Relaxed structures from a DFT study of interstitial C near the interface of SiO2 on 4H-SiC(1-100)

They can include metastable forms and reference structures, such as a clean host or a free molecule. Learned potentials proposed many of the starting structures, and made any amorphous part.

A periodic cell (C81H4O69Si112, charge +2), relaxed in r2SCAN:
266
Lattice="12.3112 0 0 0 10.0772 0 -0.1149 0.7693 25.09" pbc="T T T"
Si 4.535 5.277 0.143
C 4.61 7.189 0.135
Si 7.627 5.167 0.162
C 7.766 7.071 0.186
C 1.494 7.18 0.217
H 3.04 10.027 0.155
Si 10.753 5.142 0.314
Si 1.484 5.291 0.281
C 10.746 7.033 0.351
C 6.08 4.575 1.034
Si 6.167 7.772 1.024
Si 6.102 2.691 1.112
Si 12.297 2.65 1.132
Si 3.031 2.781 1.093
C 9.159 4.54 1.106
C 12.301 4.534 1.146
Si 3.06 7.76 1.099
C 6.172 9.655 1.14
Si 9.191 2.696 1.202
C 3.039 4.674 1.159
Si 9.219 7.759 1.173
Si 12.286 7.759 1.155
C 3.048 9.628 1.179
C 12.238 9.637 1.174
C 9.198 9.653 1.161
Si 1.501 0.193 2.012
Si 4.599 0.202 1.992
C 1.531 2.084 2.008
C 4.556 2.099 1.985
C 7.639 2.084 2.05
Si 7.671 0.188 2.062
Si 10.728 0.185 2.072
C 10.748 2.08 2.059
Si 6.115 5.217 2.84
C 6.153 7.115 2.837
Si 3.045 5.25 2.909
Si 9.19 5.212 2.882
Si 12.276 5.201 2.907
C 3.057 7.137 2.9
C 9.213 7.107 2.933
C 12.287 7.101 2.925
Si 4.608 7.751 3.749
Si 1.51 2.701 3.781
Si 4.574 2.705 3.766
Si 7.66 2.701 3.8
Si 10.745 2.703 3.814
C 1.502 4.591 3.797
C 4.589 4.596 3.777
C 7.652 4.59 3.773
C 10.729 4.591 3.804
Si 1.514 7.748 3.792
Si 7.67 7.736 3.783
Si 10.751 7.733 3.814
C 1.502 9.634 3.804
C 4.6 9.638 3.788
C 7.674 9.623 3.831
C 10.739 9.621 3.842
Si 3.05 0.178 4.666
Si 6.13 0.181 4.679
Si 9.208 0.181 4.716
Si 12.283 0.183 4.702
C 3.045 2.073 4.674
C 6.117 2.075 4.671
C 9.202 2.08 4.711
C 12.286 2.082 4.7
Si 1.47 5.227 5.542
Si 4.584 5.232 5.528
Si 7.687 5.228 5.532
Si 10.735 5.226 5.577
C 1.509 7.118 5.59
C 4.601 7.123 5.558
C 7.673 7.116 5.577
C 10.748 7.116 5.602
Si 3.024 2.685 6.428
Si 6.142 2.682 6.425
C 3.017 4.585 6.403
C 6.133 4.579 6.41
Si 3.058 7.744 6.447
Si 6.138 7.747 6.442
Si 9.213 2.704 6.479
Si 12.274 2.704 6.467
C 9.201 4.596 6.485
C 12.267 4.597 6.489
Si -0.031 7.745 6.487
Si 9.213 7.747 6.477
C -0.027 9.631 6.492
C 3.044 9.623 6.466
C 6.141 9.625 6.47
C 9.215 9.633 6.5
C 4.59 2.034 7.282
Si 4.592 10.209 7.328
C 1.501 2.079 7.356
C 7.662 2.082 7.36
C 10.752 2.09 7.394
Si 1.506 10.258 7.365
Si 7.678 10.261 7.366
Si 10.754 10.267 7.388
Si 2.881 5.263 8.105
Si 6.279 5.274 8.101
C 6.15 7.114 8.244
Si 9.224 5.236 8.266
Si 12.248 5.231 8.27
C -0.032 7.122 8.288
C 3.065 7.11 8.264
C 9.214 7.127 8.27
C 4.533 4.473 8.739
Si 4.592 2.483 9.041
Si 1.484 2.692 9.122
Si 7.673 2.706 9.127
C 7.648 4.603 9.138
C 4.604 9.608 9.138
Si 10.757 2.712 9.181
C 1.499 4.591 9.157
C 10.733 4.606 9.215
Si 4.628 7.712 9.165
Si 1.508 7.753 9.161
Si 7.693 7.76 9.164
Si 10.737 7.758 9.186
C 1.509 9.634 9.159
C 7.683 9.642 9.153
C 10.763 9.644 9.177
C 3.055 2.054 9.937
C 4.733 4.779 9.936
C 6.113 2.1 10.002
C 9.2 2.085 10.027
Si 3.054 10.213 10.033
Si 6.148 10.263 10.023
C -0.007 2.106 10.112
Si -0.02 10.276 10.093
Si 9.229 10.277 10.057
Si 1.502 5.264 10.945
Si 7.665 5.265 10.916
C 1.533 7.146 10.948
Si 10.742 5.266 11.021
C 4.681 7.173 11.027
C 7.689 7.158 10.956
C 10.722 7.158 10.995
Si 4.735 5.381 11.596
Si 3.056 2.706 11.653
Si 6.086 2.698 11.801
Si 9.235 2.688 11.8
C 9.159 4.566 11.801
Si 3.087 7.738 11.831
Si -0.031 7.778 11.826
C 3.081 9.597 11.826
C 6.158 9.717 11.795
C 9.239 9.7 11.848
Si -0.006 2.766 11.934
C 3.022 4.604 11.858
C -0.025 4.663 11.94
Si 9.198 7.828 11.898
Si 6.223 7.866 11.881
C -0.008 9.639 11.891
C 6.313 4.573 12.085
C 4.524 2.114 12.643
C 1.617 2.068 12.664
C 7.646 2.119 12.671
C 10.752 2.097 12.725
Si 1.564 10.241 12.722
Si 4.604 10.297 12.698
Si 7.688 10.335 12.708
Si 10.777 10.3 12.812
O 8.836 4.909 13.207
O 3.269 6.916 13.269
O 12.227 7.114 13.322
O 6.4 7.51 13.492
O 8.982 7.554 13.52
Si 2.904 5.35 13.592
H 10.678 2.491 13.749
Si 7.329 4.41 13.687
Si 0.024 5.518 13.653
O 2.11 2.564 13.96
O 7.434 2.785 13.965
H 4.641 9.823 14.094
Si 3.752 2.791 14.186
O 1.733 9.731 14.241
O 7.64 9.719 14.213
O 1.486 5.274 14.305
O 3.983 4.429 14.387
Si 7.683 8.09 14.386
O 10.831 9.827 14.369
O 11.306 5.079 14.799
O 6.787 5.097 15
O 4.19 2.079 15.529
O 2.798 7.753 15.74
Si 1.758 9.006 15.695
Si 11.19 9.407 15.909
O 7.662 7.795 15.965
O 0.235 8.511 15.953
Si 11.267 4.67 16.376
O 5.066 6.424 16.415
O 10.976 3.079 16.452
Si 6.107 5.181 16.48
O 9.954 8.664 16.591
O 11.519 0.611 16.806
Si 3.991 7.542 16.842
O 2.268 10.105 16.775
Si 4.166 2.852 16.967
O 5.459 3.793 16.987
O 2.918 3.877 17.073
O 0.388 4.936 17.125
O 10.028 5.433 17.052
O 4.615 9.046 17.105
Si 8.523 8.353 17.278
Si 11.675 2.034 17.479
O 7.325 5.334 17.478
O 0.914 2.436 17.692
Si 1.491 3.945 17.824
Si 3.572 10.154 17.758
O 4.135 1.586 17.977
O 7.775 9.644 17.959
Si 8.784 5.548 18.088
O 3.259 7.096 18.216
O 8.727 7.166 18.393
O 11.022 2.145 18.941
O 8.945 4.365 19.197
O 3.17 9.577 19.215
O 1.779 4.354 19.354
Si 8.024 10.209 19.501
Si 3.332 7.995 19.571
O 9.6 9.793 19.599
O 7.897 1.787 19.784
O 4.821 7.764 20.142
Si 8.576 3.234 20.342
O 11.692 8.141 20.324
Si 11.286 2.144 20.544
O 2.084 7.564 20.474
O 7.019 9.312 20.464
Si 10.679 9.363 20.722
Si 1.195 4.334 20.862
O 0.21 3.063 21.015
O 11.554 10.698 21.036
O 9.911 2.759 21.133
O 0.365 5.72 21.069
Si 0.599 7.325 21.06
Si 6.12 8.06 21.053
O 6.947 6.668 21.217
O 7.783 4.163 21.448
O 2.445 4.142 21.913
O 9.673 8.973 21.921
Si 7.802 5.639 22.147
O 9.242 6.417 22.349
O 5.506 8.33 22.522
O 0.604 7.897 22.561
Si 9.376 7.891 23.046
O 2.938 8.951 23.091
Si 2.75 4.501 23.457
Si 1.406 8.789 23.616
Si 4.476 8.923 23.586
O 4.1 5.412 23.731
O 7.3 5.469 23.698
O 0.781 10.307 23.672
O 4.959 10.491 23.723
O 7.647 0.897 23.838
O 10.497 0.865 23.869
O 1.463 5.414 23.88
O 8.003 8.248 23.892
H 10.694 5.487 23.998
O 10.652 8.132 24.028
Si 11.986 1.036 24.537
Si 6.171 1.116 24.526
O 2.863 3.256 24.543
Si 9.073 1.204 24.572
O -0.094 2.656 24.748
O 5.961 2.725 24.728
O 9.084 2.825 24.795

A periodic cell (C81H4O69Si112, charge +2), relaxed in r2SCAN:
266
Lattice="12.3112 0 0 0 10.0772 0 -0.1149 0.7693 25.09" pbc="T T T"
Si 4.537 5.289 0.143
C 4.612 7.202 0.135
Si 7.63 5.178 0.162
C 7.767 7.083 0.186
C 1.498 7.193 0.218
H 3.043 10.042 0.157
Si 10.758 5.154 0.312
Si 1.487 5.304 0.282
C 10.749 7.046 0.35
C 6.082 4.588 1.034
Si 6.169 7.785 1.024
Si 6.104 2.705 1.116
Si 12.302 2.663 1.137
Si 3.035 2.796 1.099
C -0.006 4.547 1.148
C 9.164 4.552 1.104
Si 3.063 7.774 1.098
C 6.174 9.668 1.143
Si 9.194 2.709 1.205
C 3.042 4.688 1.161
Si 9.221 7.772 1.172
Si 12.288 7.773 1.154
C 3.051 9.643 1.182
C 9.2 9.666 1.163
C 12.242 9.651 1.177
Si 1.504 0.207 2.016
Si 4.602 0.217 1.995
C 1.536 2.099 2.017
C 4.559 2.115 1.993
Si 7.673 0.202 2.064
Si 10.731 0.198 2.074
C 7.64 2.097 2.055
C 10.751 2.093 2.061
Si 6.119 5.232 2.838
C 6.156 7.13 2.837
Si 9.195 5.225 2.877
Si 12.279 5.214 2.908
Si 3.049 5.266 2.91
C 9.216 7.121 2.932
C 12.29 7.115 2.924
C 3.059 7.153 2.901
Si 4.61 7.769 3.748
Si 1.516 2.716 3.792
Si 4.578 2.723 3.775
Si 7.661 2.715 3.807
Si 10.748 2.715 3.816
C 1.506 4.606 3.799
C 4.591 4.614 3.777
C 7.659 4.604 3.765
C 10.732 4.603 3.802
Si 10.754 7.746 3.813
Si 1.516 7.764 3.791
Si 7.673 7.752 3.781
C 7.675 9.638 3.834
C 10.742 9.634 3.844
C 1.507 9.65 3.809
C 4.602 9.655 3.791
Si 3.054 0.201 4.672
Si 6.131 0.202 4.683
Si 9.211 0.193 4.718
Si 12.285 0.196 4.705
C -0.022 2.094 4.705
C 3.054 2.095 4.695
C 6.116 2.094 4.688
C 9.205 2.091 4.714
Si 1.47 5.242 5.541
Si 7.696 5.241 5.519
Si 4.591 5.251 5.525
Si 10.738 5.237 5.575
C 1.511 7.135 5.59
C 4.602 7.143 5.559
C 7.675 7.131 5.574
C 10.75 7.127 5.6
Si 6.145 2.705 6.448
C 3.022 4.603 6.407
C 6.148 4.598 6.391
Si 3.058 7.776 6.439
Si 6.141 7.776 6.433
Si 3.031 2.708 6.457
Si 9.217 2.712 6.481
Si 12.276 2.715 6.471
C 9.205 4.605 6.479
C 12.269 4.607 6.488
Si 9.215 7.755 6.477
Si 12.28 7.756 6.488
C -0.025 9.642 6.495
C 9.217 9.642 6.502
C 3.051 9.654 6.471
C 6.138 9.653 6.475
Si 4.595 10.243 7.347
C 1.501 2.09 7.363
C 4.595 2.099 7.354
C 7.669 2.088 7.364
C 10.755 2.097 7.399
Si 1.506 10.271 7.371
Si 7.683 10.269 7.371
Si 10.756 10.274 7.393
Si 2.848 5.332 8.086
Si 6.31 5.324 8.06
C 6.166 7.157 8.233
Si 9.225 5.234 8.262
Si 12.242 5.234 8.272
C -0.038 7.125 8.286
C 9.217 7.125 8.267
C 3.042 7.167 8.253
C 4.566 4.868 8.685
Si 1.484 2.696 9.128
Si 7.681 2.7 9.131
C 7.638 4.601 9.12
C 4.604 9.608 9.148
Si 4.608 2.418 9.157
Si 10.759 2.713 9.188
C 1.501 4.598 9.15
C 10.729 4.605 9.216
Si 4.626 7.711 9.165
Si 1.49 7.764 9.168
Si 7.707 7.761 9.17
Si 10.735 7.756 9.19
C 1.499 9.638 9.163
C 7.696 9.634 9.154
C 10.764 9.645 9.181
C 4.661 4.282 9.8
C 3.025 2.015 9.966
C 6.162 2.034 10.031
C 9.206 2.083 10.034
Si 3.045 10.183 10.049
Si 6.163 10.218 10.039
C -0.007 2.108 10.12
Si -0.024 10.278 10.101
Si 9.232 10.275 10.065
Si 7.654 5.249 10.897
Si 1.488 5.252 10.944
C 1.526 7.135 10.943
Si 10.731 5.258 11.026
C 4.678 7.087 10.986
C 7.687 7.14 10.953
C 10.718 7.149 10.997
Si 4.692 5.256 11.418
Si 3.03 2.682 11.676
Si 6.095 2.66 11.809
Si 9.228 2.676 11.812
C 2.997 4.579 11.847
C 9.141 4.553 11.795
Si 3.101 7.695 11.818
Si -0.033 7.767 11.828
C 3.08 9.559 11.83
C 6.15 9.67 11.804
Si -0.011 2.755 11.949
C -0.036 4.652 11.942
Si 6.2 7.808 11.879
Si 9.192 7.816 11.9
C -0.013 9.628 11.893
C 9.235 9.689 11.853
C 6.279 4.541 12.022
C 4.519 2.088 12.639
C 1.606 2.039 12.687
C 7.642 2.096 12.684
C 10.746 2.085 12.733
Si 1.562 10.212 12.73
Si 4.599 10.266 12.7
Si 7.679 10.309 12.717
Si 10.773 10.288 12.82
O 8.79 4.915 13.19
O 3.265 6.903 13.265
O 12.23 7.104 13.323
O 6.397 7.47 13.492
O 8.98 7.543 13.522
Si 2.92 5.334 13.573
Si 7.279 4.411 13.654
Si 0.034 5.508 13.653
H 10.673 2.477 13.759
O 2.113 2.531 13.98
O 7.404 2.79 13.96
H 4.635 9.803 14.1
Si 3.756 2.769 14.19
O 1.728 9.7 14.245
O 7.627 9.693 14.22
O 1.499 5.253 14.289
O 3.985 4.405 14.377
Si 7.673 8.063 14.384
O 10.83 9.814 14.376
O 11.313 5.073 14.8
O 6.739 5.092 14.969
O 4.205 2.062 15.533
Si 1.755 8.984 15.703
O 2.792 7.73 15.752
Si 11.186 9.396 15.917
O 7.657 7.775 15.966
O 0.23 8.497 15.967
Si 11.281 4.663 16.377
O 5.065 6.407 16.435
O 10.986 3.073 16.451
Si 6.105 5.164 16.468
O 9.947 8.655 16.596
O 11.515 0.602 16.813
O 2.268 10.09 16.776
Si 3.987 7.524 16.852
Si 4.175 2.834 16.97
O 5.466 3.778 16.995
O 2.927 3.858 17.079
O 0.406 4.925 17.12
O 10.055 5.433 17.067
O 4.613 9.028 17.111
Si 8.514 8.341 17.277
O 7.354 5.304 17.428
Si 11.678 2.027 17.481
O 0.918 2.424 17.699
Si 1.501 3.932 17.827
Si 3.571 10.139 17.76
O 4.14 1.569 17.98
O 7.77 9.634 17.959
Si 8.791 5.536 18.078
O 3.254 7.083 18.228
O 8.713 7.152 18.391
O 11.021 2.147 18.941
O 8.938 4.359 19.195
O 3.165 9.568 19.218
O 1.781 4.348 19.358
Si 8.024 10.204 19.498
Si 3.33 7.987 19.578
O 9.601 9.789 19.595
O 7.897 1.783 19.784
O 4.821 7.761 20.146
Si 8.574 3.231 20.342
O 11.692 8.138 20.327
Si 11.286 2.144 20.544
O 2.087 7.56 20.487
O 7.021 9.311 20.466
Si 10.679 9.363 20.719
Si 1.195 4.333 20.865
O 0.209 3.063 21.019
O 11.554 10.697 21.033
O 9.91 2.757 21.134
O 0.366 5.719 21.075
Si 0.599 7.324 21.066
Si 6.121 8.06 21.055
O 6.946 6.668 21.222
O 7.787 4.164 21.451
O 2.444 4.144 21.919
O 9.672 8.979 21.919
Si 7.805 5.641 22.148
O 9.243 6.423 22.352
O 5.507 8.337 22.523
O 0.603 7.903 22.566
Si 9.375 7.898 23.045
O 2.939 8.963 23.091
Si 2.751 4.509 23.46
Si 1.407 8.8 23.616
Si 4.478 8.934 23.585
O 4.102 5.421 23.732
O 7.302 5.474 23.7
O 0.782 10.318 23.673
O 4.963 10.502 23.724
O 7.649 0.91 23.841
O 10.5 0.879 23.872
O 1.467 5.424 23.882
O 8.003 8.258 23.89
H 10.705 5.499 23.997
O 10.651 8.144 24.028
Si 11.99 1.049 24.539
Si 6.172 1.128 24.528
Si 9.075 1.216 24.574
O 2.866 3.267 24.55
O 5.961 2.737 24.733
O -0.087 2.668 24.753
O 9.085 2.837 24.799

A periodic cell (C81H4O69Si112, charge +3, net moment 1 μB), relaxed in r2SCAN:
266
Lattice="12.3112 0 0 0 10.0772 0 -0.1149 0.7693 25.09" pbc="T T T"
Si 7.63 5.128 0.15
C 7.812 7.039 0.145
C 4.635 7.181 0.141
H 3.035 10.021 0.143
Si 4.539 5.267 0.152
C 1.5 7.176 0.221
Si 10.755 5.102 0.313
Si 1.494 5.287 0.293
C 10.748 6.999 0.317
C 6.087 4.568 1.048
Si 0.006 2.648 1.139
Si 6.114 2.682 1.114
Si 3.041 2.786 1.099
C 9.162 4.524 1.114
Si 3.068 7.761 1.111
Si 6.167 7.774 1.06
C 6.192 9.649 1.139
C 9.228 9.643 1.146
Si 9.218 2.679 1.183
C -0.001 4.537 1.162
C 3.049 4.676 1.18
Si -0.005 7.775 1.173
Si 9.23 7.776 1.213
C 3.055 9.631 1.17
C 12.255 9.641 1.172
Si 1.517 0.203 2.023
Si 4.6 0.208 1.98
Si 7.7 0.173 2.048
C 1.548 2.095 2.025
C 4.566 2.107 1.997
C 7.675 2.067 2.018
Si 10.752 0.186 2.078
C 10.766 2.076 2.057
C 6.156 7.104 2.849
Si 6.11 5.205 2.865
Si 9.189 5.188 2.902
Si 12.283 5.202 2.931
Si 3.042 5.25 2.935
C 3.052 7.135 2.906
C 9.221 7.082 2.932
C 12.288 7.104 2.926
Si 1.519 2.722 3.805
Si 4.577 2.715 3.787
Si 7.714 2.686 3.76
Si 10.767 2.696 3.817
C 1.508 4.612 3.841
C 4.592 4.612 3.832
C 7.636 4.568 3.805
C 10.729 4.582 3.809
Si 4.59 7.747 3.756
Si 7.678 7.688 3.803
Si 10.762 7.727 3.833
Si 1.517 7.765 3.812
C 4.576 9.621 3.763
C 7.72 9.564 3.806
C 10.759 9.614 3.839
C 1.516 9.651 3.809
C 6.174 1.95 4.509
Si 6.145 10.164 4.541
Si -0.014 0.194 4.719
Si 3.051 0.211 4.689
Si 9.235 0.154 4.724
C -0.012 2.09 4.711
C 3.061 2.109 4.717
C 9.224 2.059 4.71
Si 7.618 5.164 5.609
Si 10.721 5.22 5.59
Si 1.457 5.277 5.609
Si 4.484 5.312 5.585
C 7.646 7.088 5.6
C 10.749 7.103 5.601
C 1.507 7.167 5.601
C 4.589 7.195 5.571
Si 6.508 1.873 6.272
Si 9.293 2.696 6.49
Si 12.28 2.73 6.487
Si 2.935 2.81 6.463
C 9.18 4.577 6.493
C 12.245 4.617 6.502
C 2.985 4.676 6.504
Si 9.223 7.702 6.497
Si 3.044 7.8 6.499
Si 6.137 7.769 6.476
Si 12.275 7.761 6.511
C -0.01 9.647 6.495
C 9.268 9.578 6.489
C 3.068 9.706 6.483
C 6.189 9.798 6.452
C 5.944 4.608 6.557
C 5.578 3.233 6.774
Si 4.586 0.262 7.369
C 7.87 1.95 7.424
C 1.484 2.116 7.38
C 10.791 2.093 7.409
C 4.541 2.367 7.351
Si 1.505 10.302 7.394
Si 10.787 10.269 7.412
Si 7.831 10.168 7.462
Si 9.194 5.237 8.283
Si 3.008 5.288 8.314
Si 6.064 5.312 8.333
Si 12.238 5.255 8.298
C 9.202 7.127 8.278
C 12.263 7.147 8.293
C 3.047 7.177 8.277
C 6.13 7.191 8.254
C 7.62 4.618 9.092
C 4.595 9.697 9.117
Si 1.461 2.744 9.163
Si 7.665 2.727 9.154
Si 10.749 2.735 9.212
Si 4.548 2.817 9.203
C 1.464 4.63 9.171
C 10.709 4.624 9.223
C 4.561 4.679 9.227
Si 1.493 7.786 9.179
Si 4.596 7.796 9.164
Si 7.682 7.753 9.196
Si 10.724 7.767 9.208
C 7.688 9.626 9.2
C 1.497 9.674 9.166
C 10.755 9.66 9.19
C 3.026 2.095 9.947
C 6.092 2.112 9.958
C 9.19 2.106 10.049
Si 3.043 10.277 10.04
Si 6.126 10.304 10.025
C -0.027 2.129 10.136
Si -0.029 10.303 10.117
Si 9.23 10.297 10.095
Si 7.628 5.255 10.876
C 1.504 7.167 10.948
C 4.648 7.175 10.944
Si 1.461 5.276 10.956
Si 4.617 5.284 11.049
Si 10.707 5.284 11.045
C 7.667 7.148 10.958
C 10.699 7.176 11.007
Si 3.013 2.746 11.665
Si 6.051 2.713 11.75
Si 9.205 2.711 11.833
C 3.009 4.633 11.782
C 9.106 4.585 11.792
Si 3.09 7.744 11.805
Si -0.045 7.798 11.838
C 3.065 9.614 11.806
C 6.13 9.715 11.777
C 6.185 4.585 11.878
Si 6.163 7.841 11.858
Si 9.167 7.839 11.908
C -0.028 9.66 11.902
C 9.217 9.718 11.867
Si -0.031 2.789 11.97
C 12.249 4.683 11.952
C 4.5 2.127 12.613
C 1.593 2.081 12.687
C 7.592 2.144 12.651
Si 1.556 10.252 12.726
Si 4.581 10.313 12.683
Si 7.643 10.354 12.708
C 10.722 2.114 12.752
Si 10.756 10.317 12.834
O 8.68 4.975 13.155
O 3.271 6.965 13.246
O 12.216 7.137 13.331
Si 2.968 5.378 13.502
O 6.366 7.52 13.472
O 8.955 7.578 13.526
Si 7.141 4.483 13.56
Si 0.053 5.542 13.654
H 10.653 2.505 13.778
O 7.293 2.864 13.896
O 2.112 2.562 13.976
H 4.62 9.842 14.079
Si 3.758 2.809 14.17
O 1.538 5.289 14.227
O 1.728 9.72 14.237
O 7.594 9.734 14.21
O 3.994 4.438 14.347
Si 7.638 8.103 14.368
O 10.815 9.835 14.387
O 11.342 5.102 14.81
O 6.629 5.153 14.891
O 4.207 2.089 15.509
Si 1.753 9.002 15.693
O 2.788 7.745 15.757
O 7.628 7.805 15.948
Si 11.176 9.405 15.922
O 0.227 8.519 15.966
O 11.004 3.095 16.449
Si 11.314 4.685 16.381
Si 6.096 5.174 16.425
O 5.063 6.419 16.487
O 9.938 8.655 16.601
O 11.494 0.609 16.828
O 2.268 10.107 16.771
Si 3.973 7.534 16.862
Si 4.192 2.844 16.952
O 5.482 3.788 16.983
O 2.946 3.866 17.087
O 0.44 4.936 17.12
O 10.113 5.459 17.109
O 4.608 9.033 17.129
O 7.416 5.273 17.297
Si 8.493 8.341 17.256
Si 11.684 2.04 17.474
O 0.924 2.427 17.706
Si 1.519 3.932 17.823
Si 3.57 10.157 17.753
O 4.157 1.578 17.964
Si 8.794 5.536 18.041
O 7.757 9.635 17.953
O 3.227 7.106 18.243
O 8.666 7.147 18.373
O 11.021 2.164 18.937
O 8.895 4.369 19.183
O 3.159 9.598 19.222
O 1.786 4.342 19.364
Si 8.011 10.203 19.479
Si 3.313 8.019 19.578
O 9.587 9.79 19.598
O 7.882 1.776 19.771
O 4.795 7.778 20.177
Si 8.558 3.223 20.31
O 11.687 8.143 20.336
Si 11.275 2.16 20.534
O 2.082 7.603 20.519
O 7.024 9.305 20.469
Si 10.68 9.376 20.701
Si 1.193 4.33 20.859
O 0.193 3.074 21.037
Si 6.117 8.059 21.043
O 11.54 10.71 21.037
O 9.891 2.764 21.12
O 0.376 5.725 21.084
Si 0.596 7.329 21.067
O 6.942 6.662 21.219
O 7.757 4.135 21.44
O 2.441 4.135 21.923
O 9.684 8.968 21.922
Si 7.777 5.605 22.123
O 9.229 6.383 22.349
O 5.554 8.324 22.545
O 0.569 7.894 22.589
Si 9.366 7.859 22.992
O 2.955 8.917 23.096
Si 2.752 4.495 23.456
Si 1.419 8.781 23.608
Si 4.497 8.912 23.579
O 4.102 5.408 23.745
O 7.294 5.448 23.69
O 0.814 10.306 23.679
O 4.964 10.484 23.73
O 7.664 0.886 23.839
O 10.529 0.852 23.862
O 1.471 5.411 23.897
O 8.028 8.248 23.917
H 10.699 5.456 23.994
O 10.589 8.142 24.061
Si 12.016 1.042 24.529
Si 6.183 1.11 24.515
Si 9.101 1.198 24.547
O 2.872 3.257 24.555
O 5.968 2.716 24.732
O -0.07 2.658 24.754
O 9.123 2.818 24.773
